Relaxed structures: P63/mmc NbSe2(0001) on P3221 SiO2(10-10)

10 cells of NbSe2(0001) on 4 of SiO2(10-10), with [1-210] along [1-21-3]; the film is strained by +4.9% and −3.9% in the plane and +0.0% along its normal. The learned potential PET-MAD placed the film on the substrate, for up to three pairs of terminations. DFT then relaxed up to 6 Å on each side of the interface, with the rest of the substrate held and the rest of the film rigid, and the same atoms of each slab alone.

The strained slab of P63/mmc NbSe2(0001) alone (20 Nb and 40 Se atoms), relaxed in r2SCAN+rVV10:
60
Lattice="4.874 5.3827 0 -9.748 10.7655 0 0 0 23.04" pbc="T T F"
Se -0.521 3.083 6.707
Se 1.917 5.775 6.705
Se -1.496 6.313 6.708
Se -4.906 6.85 6.704
Se 0.941 9.004 6.702
Se -2.471 9.543 6.71
Se -5.882 10.081 6.705
Se -9.293 10.619 6.71
Se -3.445 12.771 6.706
Se -6.856 13.31 6.703
Nb 0.987 1.806 8.367
Nb 3.417 4.489 8.367
Nb 0.011 5.031 8.367
Nb -3.406 5.564 8.367
Nb 2.441 7.724 8.367
Nb -0.961 8.262 8.367
Nb -4.385 8.796 8.367
Nb -7.785 9.334 8.367
Nb -1.936 11.496 8.367
Nb -5.355 12.03 8.367
Se -0.52 3.081 10.013
Se 1.918 5.773 10.014
Se -1.495 6.311 10.011
Se -4.904 6.848 10.016
Se 0.943 9.002 10.017
Se -2.47 9.541 10.01
Se -5.881 10.08 10.015
Se -9.293 10.617 10.01
Se -3.445 12.77 10.014
Se -6.856 13.308 10.017
Se 1.325 3.831 12.987
Se -2.087 4.369 12.987
Se 3.762 6.522 12.987
Se 0.35 7.06 12.987
Se -3.062 7.599 12.987
Se -6.474 8.137 12.987
Se -0.625 10.29 12.987
Se -4.037 10.828 12.987
Se -7.448 11.367 12.987
Se -5.011 14.058 12.987
Nb 0.802 1.873 14.627
Nb 3.239 4.564 14.627
Nb -0.172 5.103 14.627
Nb -3.584 5.641 14.627
Nb 2.265 7.794 14.627
Nb -1.147 8.332 14.627
Nb -4.559 8.871 14.627
Nb -7.971 9.409 14.627
Nb -2.122 11.562 14.627
Nb -5.534 12.1 14.627
Se 1.321 3.829 16.286
Se -2.091 4.367 16.286
Se 3.758 6.52 16.286
Se 0.346 7.059 16.286
Se -3.065 7.597 16.286
Se -6.477 8.135 16.286
Se -0.628 10.288 16.286
Se -4.04 10.826 16.286
Se -7.452 11.365 16.286
Se -5.015 14.056 16.286

The interface (20 Nb, 120 O, 40 Se and 60 Si atoms), relaxed in r2SCAN+rVV10:
240
Lattice="4.874 5.3827 0 -9.748 10.7655 0 0 0 44.8" pbc="T T F"
O 0.984 3.945 6.612
O -3.89 9.328 6.612
O 0.984 9.328 6.612
O -3.89 14.711 6.612
O -2.121 6.143 6.851
O 2.752 6.143 6.851
O -6.995 11.526 6.851
O -2.121 11.526 6.851
Si -3.406 5.165 7.401
Si 1.468 5.165 7.401
Si -8.28 10.547 7.401
Si -3.406 10.547 7.401
Si -1.035 1.584 7.619
Si -5.909 6.967 7.619
Si -1.035 6.967 7.619
Si -5.909 12.349 7.619
O 0.406 1.032 7.708
O -4.468 6.415 7.708
O 0.406 6.415 7.708
O -4.468 11.797 7.708
O -1.316 2.802 8.564
O -6.19 8.185 8.564
O -1.316 8.185 8.564
O -6.19 13.567 8.564
O -2.904 4.863 8.966
O 1.97 4.863 8.966
O -7.778 10.246 8.966
O -2.904 10.246 8.966
Si -2.238 3.586 9.661
Si 2.636 3.586 9.661
Si -7.112 8.969 9.661
Si -2.238 8.969 9.661
O 1.626 2.47 10.236
O -3.248 7.852 10.236
O 1.626 7.852 10.236
O -3.248 13.235 10.236
O -1.302 4.16 10.847
O 3.572 4.16 10.847
O -6.176 9.543 10.847
O -1.302 9.543 10.847
O -0.342 1.18 11.37
O -5.216 6.563 11.37
O -0.342 6.563 11.37
O -5.216 11.946 11.37
Si 1.129 1.802 11.615
Si -3.745 7.185 11.615
Si 1.129 7.185 11.615
Si -3.745 12.568 11.615
Si -1.305 5.383 11.916
Si 3.569 5.383 11.916
Si -6.179 10.765 11.916
Si -1.305 10.765 11.916
O -2.782 5.987 12.142
O 2.092 5.987 12.142
O -7.656 11.37 12.142
O -2.782 11.37 12.142
O 1.107 2.984 12.71
O -3.767 8.367 12.71
O 1.107 8.367 12.71
O -3.767 13.75 12.71
O -0.762 4.779 13.308
O 4.112 4.779 13.308
O -5.636 10.161 13.308
O -0.762 10.161 13.308
Si 0.173 3.588 13.877
Si -4.701 8.971 13.877
Si 0.173 8.971 13.877
Si -4.701 14.354 13.877
O -0.762 2.398 14.445
O -5.636 7.781 14.445
O -0.762 7.781 14.445
O -5.636 13.164 14.445
O -3.767 4.193 15.043
O 1.107 4.193 15.043
O -8.641 9.575 15.043
O -3.767 9.575 15.043
O -2.782 6.573 15.611
O 2.092 6.573 15.611
O -7.656 11.956 15.611
O -2.782 11.956 15.611
Si -1.305 1.794 15.837
Si -6.179 7.177 15.837
Si -1.305 7.177 15.837
Si -6.179 12.56 15.837
Si -3.742 5.383 16.137
Si 1.132 5.383 16.137
Si -8.616 10.765 16.137
Si -3.742 10.765 16.137
O -0.345 0.604 16.363
O -5.219 5.987 16.363
O -0.345 5.987 16.363
O -5.219 11.37 16.363
O -1.33 2.984 16.931
O -6.204 8.367 16.931
O -1.33 8.367 16.931
O -6.204 13.75 16.931
O -3.199 4.779 17.529
O 1.675 4.779 17.529
O -8.073 10.161 17.529
O -3.199 10.161 17.529
Si -2.264 3.588 18.098
Si 2.61 3.588 18.098
Si -7.138 8.971 18.098
Si -2.264 8.971 18.098
O 1.675 2.398 18.666
O -3.199 7.781 18.666
O 1.675 7.781 18.666
O -3.199 13.164 18.666
O -1.33 4.193 19.264
O 3.544 4.193 19.264
O -6.204 9.575 19.264
O -1.33 9.575 19.264
O -0.345 1.19 19.832
O -5.219 6.573 19.832
O -0.345 6.573 19.832
O -5.219 11.956 19.832
Si 1.132 1.794 20.058
Si -3.742 7.177 20.058
Si 1.132 7.177 20.058
Si -3.742 12.56 20.058
Si -1.305 5.383 20.358
Si 3.569 5.383 20.358
Si -6.179 10.765 20.358
Si -1.305 10.765 20.358
O -2.782 5.987 20.584
O 2.092 5.987 20.584
O -7.656 11.37 20.584
O -2.782 11.37 20.584
O 1.107 2.984 21.152
O -3.767 8.367 21.152
O 1.107 8.367 21.152
O -3.767 13.75 21.152
O -0.749 4.785 21.75
O 4.13 4.786 21.748
O -0.751 10.165 21.745
O -5.638 10.17 21.75
Si 0.214 3.621 22.325
Si -4.753 8.933 22.296
Si 0.158 8.957 22.312
Si -4.663 14.385 22.35
O -5.721 7.703 22.711
O -0.823 7.774 22.816
O -0.698 2.487 23.013
O -5.595 13.248 23.023
O 1.222 4.254 23.415
O -3.891 9.477 23.544
O 1.077 9.473 23.52
O -8.587 9.634 23.492
O -2.814 6.439 23.816
O -2.878 11.859 23.914
O 2.097 6.67 24.01
O -7.65 12.002 24.035
Si -6.268 7.084 24.097
Si -1.379 7.085 24.152
Si -1.28 1.802 24.341
Si -6.182 12.593 24.375
Si -3.832 5.392 24.507
Si 1.156 5.458 24.485
Si -3.816 10.73 24.589
Si -8.584 10.819 24.614
O -0.497 11.216 24.559
O -0.366 5.941 24.671
O -0.368 0.553 24.788
O -5.274 11.351 24.852
O -6.293 8.346 25.125
O -1.528 8.167 25.36
O -1.441 2.927 25.517
O -6.32 13.729 25.552
O -3.277 4.792 25.912
O 1.688 4.898 25.904
O -3.242 10.03 25.95
O -7.971 10.162 25.981
Si -2.931 8.451 26.129
O -4.002 7.351 26.171
Si -7.426 8.652 26.22
Si 2.045 3.37 26.303
O 0.995 2.268 26.476
Si -2.516 3.54 26.509
O -3.526 12.895 26.571
O 1.359 7.783 27.102
Se -1.537 4.652 28.426
Se -2.444 8.091 28.52
Se -0.07 10.745 28.495
Se -6.044 8.593 28.55
Se -3.551 11.31 28.637
Se -0.475 1.468 28.695
Se 2.073 4.096 28.744
Se -6.872 11.754 28.732
Se -4.5 14.446 28.777
Se 1.048 7.499 28.898
Nb -2.997 6.038 30.132
Nb 0.325 5.311 30.186
Nb -0.641 8.891 30.232
Nb -3.923 9.347 30.219
Nb -1.598 11.884 30.195
Nb -7.49 9.863 30.343
Nb 1.32 2.195 30.401
Nb -1.811 2.842 30.35
Nb -4.954 12.467 30.412
Nb 3.878 5.022 30.462
Se 0.906 7.43 31.711
Se -2.5 7.979 31.818
Se -5.869 8.511 31.797
Se 1.865 4.234 31.949
Se -1.524 4.853 31.891
Se 0.01 10.734 31.868
Se -3.414 11.193 31.98
Se -0.536 1.562 32.118
Se -6.868 11.74 32.053
Se -4.415 14.427 32.079
Se 0.061 3.457 34.982
Se -3.351 3.996 34.982
Se 2.498 6.149 34.982
Se -0.914 6.687 34.982
Se -4.326 7.225 34.982
Se -1.889 9.917 34.982
Se -5.301 10.455 34.982
Se -8.713 10.993 34.982
Se -2.864 13.146 34.982
Se -6.276 13.684 34.982
Nb 1.558 2.185 36.621
Nb -1.854 2.724 36.621
Nb 3.995 4.877 36.621
Nb 0.583 5.415 36.621
Nb -2.829 5.953 36.621
Nb -0.392 8.645 36.621
Nb -3.804 9.183 36.621
Nb -7.215 9.721 36.621
Nb -1.367 11.874 36.621
Nb -4.778 12.413 36.621
Se 0.064 3.459 38.281
Se -3.347 3.998 38.281
Se 2.501 6.151 38.281
Se -0.91 6.689 38.281
Se -4.322 7.227 38.281
Se -1.885 9.918 38.281
Se -5.297 10.457 38.281
Se -8.709 10.995 38.281
Se -2.86 13.148 38.281
Se -6.272 13.686 38.281
